Relaxed surfaces of SeTeBe2 (Pna21)

Miller indices refer to the conventional cell with roughly a = 6.6 Å, b = 7.6 Å, c = 6.3 Å. A slab's termination, or an adsorbate's site, needn't be the most stable one. Unless it was free, the lattice is the bulk crystal's, which may come from another functional.

A (010) slab (16 Be, 8 Se and 8 Te atoms), relaxed in r2SCAN+rVV10:
32
Lattice="6.2789 0 0 0 6.58 0 0 0 27.7645" pbc="T T F"
Te 0.001 3.791 7.047
Se 3.169 6.113 7.172
Be 2.227 4.261 7.62
Be 5.22 5.791 7.734
Be 2.297 0.442 8.99
Se 0.03 0.519 9.115
Te 3.175 2.699 9.132
Be 5.623 2.693 9.141
Be 5.612 5.942 10.942
Se 0.033 3.802 11
Te 3.172 6.011 11.046
Be 2.288 3.753 11.145
Be 5.428 2.831 12.816
Te 0.037 0.578 12.93
Se 3.174 2.776 12.943
Be 2.472 0.644 13.034
Be 2.472 3.934 14.73
Te 0.037 3.868 14.835
Se 3.174 6.066 14.821
Be 5.428 6.121 14.948
Be 2.288 0.463 16.619
Te 3.172 2.722 16.718
Se 0.033 0.512 16.765
Be 5.612 2.652 16.823
Se 0.03 3.809 18.649
Te 3.175 5.988 18.633
Be 5.623 5.983 18.624
Be 2.297 3.732 18.775
Be 5.22 2.501 20.031
Be 2.227 0.971 20.145
Se 3.169 2.823 20.592
Te 0.001 0.501 20.717

A (110) slab (24 Be, 12 Se and 12 Te atoms), relaxed in r2SCAN+rVV10 with the first 16 atoms held:
48
Lattice="6.2789 0 0 0 10.0543 0 0 0 28.3382" pbc="T T F"
Te 0.007 1.094 12.105
Be 2.441 1.059 12.23
Se 3.143 9.001 12.529
Be 5.398 8.95 12.637
Be 2.258 4.531 13.34
Se 0.003 4.646 13.305
Be 5.398 2.639 13.748
Se 3.143 2.525 13.783
Be 2.258 8.275 14.451
Se 0.003 8.224 14.559
Be 5.58 6.112 14.858
Te 3.146 6.076 14.983
Te 0.007 1.798 15.848
Be 2.441 1.926 15.83
Be 5.58 9.55 16.233
Te 3.146 9.679 16.216
Te 6.266 6.852 6.941
Se 3.146 4.689 7.521
Be 2.202 6.599 7.715
Be 5.215 5.029 8.006
Se 6.268 0.354 8.255
Be 5.48 8.385 8.686
Be 2.006 0.058 8.799
Se 3.156 8.268 8.785
Be 2.268 3.994 9.427
Se 0.003 3.895 9.554
Be 5.603 1.735 9.839
Te 3.153 1.775 9.964
Te 6.277 7.538 10.863
Be 2.435 7.655 10.879
Be 5.587 5.234 11.258
Te 3.144 5.358 11.253
Te 0.008 5.421 17.095
Be 2.446 5.349 17.185
Se 3.142 3.239 17.53
Be 5.394 3.219 17.584
Se -0.001 8.971 18.298
Be 2.287 8.911 18.373
Se 3.143 6.844 18.718
Be 5.413 6.943 18.81
Be 5.308 0.532 19.42
Se 0.023 2.483 19.546
Be 2.345 2.48 19.527
Te 3.109 0.257 20.153
Be 2.209 5.813 20.381
Be 5.333 4.096 20.676
Te 6.258 6.252 20.981
Te 3.11 3.891 21.371

A (320) slab (48 Be, 24 Se and 24 Te atoms), relaxed in r2SCAN+rVV10:
96
Lattice="6.2789 0 0 0 26.331 0 0 0 24.0231" pbc="T T F"
Te 3.143 0.384 6.982
Te 3.16 20.119 7.027
Te 0.04 15.977 7.104
Te 0.017 22.518 7.062
Se 0.015 2.778 7.167
Se 0.033 9.393 7.217
Se 3.17 7.182 7.262
Se 3.19 13.749 7.3
Be 5.352 0.913 7.567
Be 2.065 2.389 7.575
Be 5.222 7.615 7.722
Be 2.077 8.958 7.71
Be 5.386 20.45 7.703
Be 2.25 22.192 7.72
Be 5.255 14.001 7.844
Be 2.262 15.596 7.843
Be 5.633 10.466 9.038
Be 5.625 3.696 9.069
Te 3.189 3.852 9.065
Te 0.045 6.044 9.145
Be 2.487 6.215 9.144
Be 2.313 12.741 9.064
Be 5.457 17.063 9.114
Be 2.317 19.076 9.057
Be 5.449 23.462 9.146
Te 0.042 25.743 9.119
Be 2.488 25.723 9.13
Te 3.186 10.475 9.164
Se 0.045 12.619 9.178
Se 3.18 17.01 9.24
Se 0.045 19.146 9.164
Se 3.18 23.555 9.154
Be 2.296 22.513 10.939
Se 3.181 0.533 10.989
Be 5.437 0.656 11.023
Be 2.304 2.602 10.982
Se 0.044 2.72 10.986
Te 3.183 20.256 11.009
Be 5.619 20.31 10.962
Se 0.04 22.441 10.968
Se 3.182 7.16 11.094
Te 0.044 9.365 11.128
Be 5.622 13.581 11.121
Te 3.182 13.718 11.117
Te 0.043 15.917 11.104
Be 5.443 7.087 11.186
Be 2.484 9.306 11.223
Be 2.48 16.052 11.172
Be 5.624 3.849 12.8
Be 2.304 6.067 12.837
Te 3.184 3.79 12.896
Se 0.042 5.995 12.929
Be 5.619 23.434 12.851
Te 3.182 23.569 12.919
Te 0.043 25.767 12.906
Be 2.483 25.904 12.902
Se 3.184 10.434 13.037
Be 5.443 10.552 13.041
Be 2.298 12.498 13.001
Se 0.041 12.621 13.034
Te 0.044 19.229 13.014
Se 3.179 17.044 13.055
Be 5.436 16.972 13.084
Be 2.48 19.175 13.061
Se 3.184 0.536 14.845
Se 0.041 22.476 14.783
Te 0.047 2.68 14.859
Be 5.627 6.939 14.879
Te 3.185 7.111 14.878
Te 3.181 13.743 14.904
Be 5.628 13.763 14.893
Se 0.04 15.93 14.869
Be 2.31 16.024 14.877
Se 3.184 20.34 14.86
Be 2.317 22.422 14.909
Be 5.452 0.413 14.96
Be 2.494 2.688 14.985
Te 0.05 9.302 14.959
Be 2.485 9.458 14.955
Be 5.456 20.409 14.966
Be 5.401 23.889 16.18
Be 2.116 25.484 16.179
Be 5.216 4.197 16.313
Be 2.082 5.539 16.301
Be 5.389 17.293 16.303
Be 2.246 19.035 16.321
Be 5.204 10.766 16.449
Be 2.212 12.242 16.457
Se 0.05 25.737 16.723
Se 3.172 3.761 16.806
Se 0.031 5.973 16.761
Se 3.155 10.376 16.856
Te 3.179 23.508 16.919
Te 0.004 12.77 17.041
Te 3.156 16.968 16.961
Te 0.02 19.367 16.996

A (100) slab (16 Be, 8 Se and 8 Te atoms), relaxed in r2SCAN+rVV10:
32
Lattice="6.2789 0 0 0 7.6022 0 0 0 25.4161" pbc="T T F"
Te 3.099 6.652 6.982
Se 3.135 2.849 7.206
Be 5.288 6.534 7.677
Be 5.145 2.954 7.789
Be 2.373 4.669 8.181
Te 0.065 0.958 8.29
Be 2.55 1.029 8.326
Se 0.038 4.73 8.295
Se 3.179 0.952 10.527
Te 3.172 4.76 10.49
Be 5.603 4.847 10.465
Be 5.428 0.858 10.601
Be 2.303 6.761 11.522
Te 0.048 2.857 11.643
Se 0.044 6.653 11.576
Be 2.488 2.754 11.687
Be 5.627 6.555 13.729
Se 3.183 2.852 13.84
Te 3.188 6.658 13.773
Be 5.442 2.96 13.894
Be 2.288 4.659 14.815
Te 0.033 0.959 14.926
Se 0.04 4.753 14.889
Be 2.463 1.046 14.951
Se 3.177 0.929 17.121
Te 3.204 4.759 17.126
Be 5.689 4.83 17.09
Be 5.512 0.868 17.235
Be 2.006 6.756 17.627
Be 2.148 2.733 17.739
Se 6.274 6.65 18.211
Te 6.239 2.851 18.435

A (210) slab (32 Be, 16 Se and 16 Te atoms), relaxed in r2SCAN+rVV10 with the first 24 atoms held:
64
Lattice="6.2789 0 0 0 16.5671 0 0 0 25.7695" pbc="T T F"
Se 3.143 12.879 10.898
Be 5.398 12.798 10.985
Te 0.007 15.055 11.139
Be 2.441 14.983 11.247
Be 5.58 2.7 11.576
Te 3.146 2.829 11.598
Te 0.007 5.011 11.9
Be 2.441 5.14 11.922
Be 5.58 9.424 12.252
Te 3.146 9.352 12.36
Be 2.258 11.609 12.513
Se 0.003 11.528 12.601
Se 3.143 15.916 13.169
Be 5.398 16.035 13.169
Be 2.258 1.395 13.349
Se 0.003 1.515 13.349
Se 3.143 5.902 13.917
Be 5.398 5.821 14.005
Te 0.007 8.078 14.158
Be 2.441 8.006 14.266
Be 5.58 12.291 14.596
Te 3.146 12.419 14.618
Te 0.007 14.602 14.92
Be 2.441 14.73 14.942
Se 3.129 13.284 7.098
Se 6.276 15.489 7.273
Be 5.168 13.68 7.596
Be 2.042 15.005 7.729
Se 3.148 3.315 7.837
Te 0 5.553 7.935
Be 5.215 3.494 8.403
Te 3.088 9.703 8.367
Be 2.228 5.091 8.602
Te 0.035 11.97 8.825
Be 2.515 12.041 8.85
Be 5.289 9.858 9.05
Be 5.592 16.382 9.188
Te 3.145 16.382 9.321
Se 0.005 1.951 9.545
Be 2.271 2.086 9.455
Se 3.142 6.345 10.149
Be 5.419 6.387 10.064
Be 2.292 8.436 10.26
Se 0.008 8.458 10.351
Te 3.152 2.383 15.384
Be 5.606 2.385 15.362
Se 0.011 4.554 15.624
Be 2.281 4.665 15.616
Se 3.152 8.962 16.172
Be 5.428 9.008 16.255
Se 0.005 11.089 16.369
Be 2.286 11.033 16.455
Be 2.153 0.792 16.813
Se 3.161 15.449 16.976
Be 5.484 15.452 17.071
Be 5.361 5.739 17.206
Te 6.228 1.176 17.391
Be 2.215 7.476 17.446
Te 3.124 5.343 17.802
Be 5.363 12.356 17.905
Te 6.265 7.717 18.141
Be 2.055 13.919 18.112
Te 3.14 11.876 18.583
Se 0.001 14.131 18.672

A (120) slab (32 Be, 16 Se and 16 Te atoms), relaxed in r2SCAN+rVV10:
64
Lattice="6.2789 0 0 0 15.1979 0 0 0 25.4901" pbc="T T F"
Te 6.239 3.794 7.073
Te 6.255 7.629 7.067
Se 0 11.386 7.183
Se 6.256 15.151 7.186
Be 1.995 15.168 7.678
Be 2.152 3.955 7.75
Be 2.162 7.629 7.848
Be 2.007 11.249 7.784
Be 5.511 9.608 8.246
Be 5.689 13.264 8.202
Be 5.688 1.773 8.323
Te 3.208 1.897 8.294
Te 3.205 13.237 8.296
Be 5.518 5.717 8.372
Se 3.18 5.763 8.366
Se 3.174 9.503 8.368
Se 0.044 1.881 10.507
Se 0.034 5.662 10.508
Be 2.282 5.679 10.461
Be 2.458 9.619 10.548
Be 2.29 1.778 10.6
Te 0.027 9.5 10.572
Te 0.037 13.319 10.573
Be 2.466 13.319 10.685
Be 5.63 3.769 11.494
Be 5.443 0.131 11.581
Te 3.192 3.767 11.649
Te 3.185 7.574 11.648
Se 3.184 0.024 11.655
Be 5.624 7.453 11.687
Se 3.179 11.43 11.653
Be 5.439 11.411 11.777
Be 2.299 11.379 13.713
Te 0.045 0.019 13.842
Be 2.485 0.14 13.803
Te 0.052 3.825 13.841
Se 0.044 7.568 13.835
Se 0.04 11.36 13.837
Be 2.303 7.462 13.91
Be 2.491 3.823 13.996
Be 5.606 9.471 14.805
Be 5.43 5.815 14.89
Te 3.177 9.471 14.918
Be 5.598 13.171 14.942
Te 3.167 13.291 14.918
Se 3.174 1.931 14.982
Be 5.421 1.914 15.03
Se 3.184 5.712 14.983
Se 0.041 1.83 17.124
Be 2.378 1.876 17.118
Se 0.035 13.288 17.122
Te 0.068 5.695 17.196
Be 2.549 5.819 17.167
Te 0.066 9.553 17.194
Be 2.372 13.183 17.244
Be 2.55 9.526 17.288
Be 5.301 15.161 17.642
Be 5.291 3.637 17.74
Be 5.147 11.541 17.706
Be 5.134 7.622 17.812
Se 3.117 7.639 18.305
Se 3.14 11.404 18.307
Te 3.099 3.799 18.417
Te 3.116 15.162 18.423

A (210) slab (64 Be, 32 Se and 32 Te atoms), relaxed in r2SCAN+rVV10:
128
Lattice="6.2789 0 0 0 33.1342 0 0 0 26.5181" pbc="T T F"
Se 3.163 29.863 7.088
Se 0.032 32.069 7.28
Be 5.202 30.257 7.589
Be 2.078 31.584 7.726
Se 3.168 19.874 7.848
Se 3.187 3.312 7.87
Te 0.038 5.548 7.944
Te 0.027 22.13 7.942
Te 3.122 26.26 8.344
Be 5.254 3.495 8.435
Te 3.161 9.693 8.367
Be 5.221 20.087 8.415
Be 2.261 5.085 8.629
Be 2.25 21.645 8.62
Te 0.019 12.07 8.685
Te 0.067 28.542 8.813
Be 2.548 28.6 8.824
Be 5.388 9.94 9.073
Te 3.12 16.265 9.093
Be 5.315 26.429 9.056
Be 5.631 32.962 9.196
Be 2.253 11.674 9.297
Te 3.184 32.959 9.321
Be 2.369 18.551 9.444
Be 2.309 2.092 9.494
Se 0.041 1.956 9.587
Se 0.047 18.571 9.566
Be 5.318 16.659 9.691
Be 5.456 6.4 10.064
Be 5.442 22.968 10.066
Se 3.179 6.33 10.181
Se 3.167 22.904 10.161
Be 2.31 24.992 10.232
Be 2.317 8.407 10.251
Se 0.045 8.463 10.361
Se 0.031 25.033 10.37
Be 5.447 12.771 10.858
Se 3.179 12.865 10.878
Se 3.182 29.43 10.869
Be 5.436 29.381 10.972
Be 2.493 15.036 11.103
Te 0.042 15.052 11.098
Te 0.044 31.641 11.146
Be 2.484 31.551 11.227
Be 5.62 2.698 11.63
Te 3.18 2.83 11.648
Be 5.61 19.304 11.617
Te 3.174 19.382 11.605
Te 0.041 5.019 11.897
Te 0.035 21.604 11.906
Be 2.475 21.699 11.948
Be 2.479 5.143 11.981
Te 3.182 9.351 12.328
Be 5.62 9.41 12.285
Te 3.169 25.919 12.315
Be 5.603 25.977 12.299
Se 0.038 11.532 12.546
Be 2.296 11.607 12.525
Be 2.299 28.174 12.496
Se 0.039 28.094 12.579
Se 3.178 15.906 13.102
Be 5.428 16.033 13.146
Se 3.182 32.483 13.163
Be 5.44 32.613 13.179
Be 2.3 17.952 13.339
Be 2.289 1.397 13.372
Se 0.038 1.524 13.416
Se 0.042 18.082 13.355
Se 3.178 22.471 13.939
Be 5.436 5.823 13.993
Se 3.178 5.898 13.972
Be 5.438 22.39 14.022
Be 2.48 8.02 14.233
Te 0.043 8.08 14.19
Te 0.03 24.646 14.203
Be 2.464 24.588 14.219
Be 5.618 12.287 14.537
Te 3.181 12.412 14.621
Be 5.615 28.865 14.57
Te 3.175 28.961 14.612
Te 0.04 14.6 14.87
Be 2.481 14.733 14.888
Te 0.035 31.183 14.913
Be 2.471 31.26 14.901
Be 5.624 19.013 15.291
Te 3.181 2.378 15.42
Be 5.633 2.395 15.415
Te 3.183 18.924 15.372
Be 2.296 21.184 15.546
Se 0.039 4.565 15.64
Se 0.043 21.135 15.649
Be 2.308 4.66 15.66
Se 3.17 25.532 16.148
Se 3.184 8.967 16.157
Be 5.456 9.023 16.267
Se 0.04 11.1 16.337
Be 5.45 25.573 16.286
Se 0.027 27.66 16.357
Be 2.316 11.031 16.454
Be 2.303 27.597 16.452
Be 2.179 0.771 16.828
Se 3.181 15.474 16.931
Be 5.448 15.338 17.024
Se 3.186 31.993 16.952
Be 5.509 32.013 17.074
Be 5.393 5.757 17.221
Te 0.044 17.606 17.197
Be 2.492 17.603 17.322
Te 6.259 1.165 17.425
Be 2.249 7.491 17.445
Be 2.176 24.136 17.462
Te 3.207 22.023 17.705
Be 5.687 21.964 17.694
Te 3.158 5.361 17.833
Be 5.401 12.345 17.889
Be 5.39 28.919 17.898
Be 2.115 13.936 18.083
Be 2.082 30.477 18.103
Te 0.022 7.737 18.151
Te 6.262 24.304 18.174
Te 3.178 11.882 18.574
Se 0.048 14.118 18.648
Te 3.167 28.435 18.576
Se 0.029 30.69 18.67
Be 5.217 18.981 18.792
Be 2.063 20.308 18.929
Se 3.171 18.496 19.238
Se 0.024 20.701 19.431

A (110) slab (48 Be, 24 Se and 24 Te atoms), relaxed in r2SCAN+rVV10:
96
Lattice="6.2789 0 0 0 20.1086 0 0 0 29.5882" pbc="T T F"
Te 6.275 17.637 6.964
Te 3.146 15.279 7.366
Be 2.217 17.434 7.666
Be 5.374 15.723 7.965
Te 6.264 1.153 8.187
Te 0.027 11.176 8.184
Se 3.178 9.011 8.771
Se 3.186 19.044 8.798
Be 5.511 19.045 8.813
Be 2.17 0.874 8.927
Be 2.25 10.929 8.97
Be 5.245 9.354 9.257
Se 0.01 4.67 9.5
Be 2.305 14.598 9.542
Se 0.034 14.683 9.623
Be 5.509 2.643 9.936
Se 3.176 2.497 10.02
Be 2.024 4.353 10.039
Be 5.447 12.622 9.955
Se 3.169 12.588 10.069
Be 2.299 8.311 10.677
Se 0.031 8.218 10.806
Se 0.034 18.278 10.806
Be 2.285 18.312 10.759
Be 5.629 6.055 11.078
Te 3.178 6.08 11.191
Be 5.615 16.17 11.168
Te 3.177 16.115 11.255
Te 0.025 1.793 12.102
Be 2.457 1.912 12.124
Te 0.03 11.848 12.118
Be 2.469 11.978 12.13
Be 5.61 9.545 12.52
Te 3.169 9.668 12.511
Be 5.623 19.6 12.49
Te 3.182 19.727 12.497
Te 0.03 5.412 13.34
Te 0.036 15.45 13.376
Be 2.462 5.376 13.454
Be 2.471 15.416 13.486
Se 3.172 3.263 13.766
Se 3.17 13.305 13.796
Be 5.433 3.207 13.865
Be 5.424 13.246 13.891
Se 0.034 19.006 14.549
Be 2.285 8.839 14.603
Se 0.031 8.954 14.569
Be 2.285 18.886 14.59
Se 3.171 6.829 15.019
Be 5.425 6.944 14.985
Se 3.173 16.886 15.039
Be 5.424 17.006 14.998
Be 2.284 2.537 15.697
Be 2.293 12.576 15.724
Se 0.031 2.478 15.792
Se 0.032 12.52 15.822
Be 5.61 0.367 16.102
Be 5.601 10.407 16.134
Te 3.176 0.333 16.212
Te 3.169 10.371 16.248
Te 0.03 6.115 17.077
Be 2.47 6.238 17.069
Te 0.043 16.164 17.092
Be 2.483 16.292 17.098
Be 5.608 3.805 17.458
Te 3.17 3.935 17.471
Be 5.596 13.871 17.464
Te 3.164 13.99 17.486
Te 0.038 19.777 18.333
Te 0.039 9.703 18.397
Be 2.476 19.722 18.42
Be 2.49 9.728 18.51
Se 3.17 7.565 18.783
Se 3.173 17.614 18.782
Be 5.424 17.58 18.829
Be 5.438 7.472 18.911
Se 0.03 3.195 19.519
Be 5.164 11.43 19.549
Be 2.307 3.161 19.633
Se 0.036 13.286 19.568
Be 2.37 13.14 19.652
Se 3.173 1.1 19.965
Be 5.444 1.185 20.046
Se 3.15 11.113 20.088
Be 2.106 6.429 20.332
Be 5.389 4.854 20.618
Be 5.31 14.909 20.661
Se 0.038 6.772 20.817
Se 0.046 16.848 20.79
Be 2.371 16.847 20.776
Te 3.166 4.607 21.404
Te 3.124 14.63 21.401
Be 2.235 0.06 21.624
Be 5.356 18.458 21.922
Te 0.006 0.504 22.223
Te 3.135 18.255 22.624
